Relaxed crystal structures

NiTeO3 (Pnma), relaxed in HSEsol:
{"group": "Pnma", "cell": {"a": 5.893, "b": 7.361, "c": 5.163}, "sites": [["Ni", "4a", 0, 0, 0], ["Te", "4c", 0.0204, 0.25, 0.4842], ["O", "4c", 0.4488, 0.25, 0.6584], ["O", "8d", 0.1786, 0.5618, 0.6421]]}

NiAsO3 (R3), relaxed in r2SCAN+U:
{"group": "R3", "cell": {"a": 5.161, "c": 13.453}, "sites": [["Ni", "3a", 0, 0, 0.352], ["Ni", "3a", 0, 0, 0.6388], ["As", "3a", 0, 0, 0.1504], ["As", "3a", 0, 0, 0.8497], ["O", "9b", 0.2569, -0.0361, 0.2388], ["O", "9b", 0.3295, 0.2848, 0.0815]]}
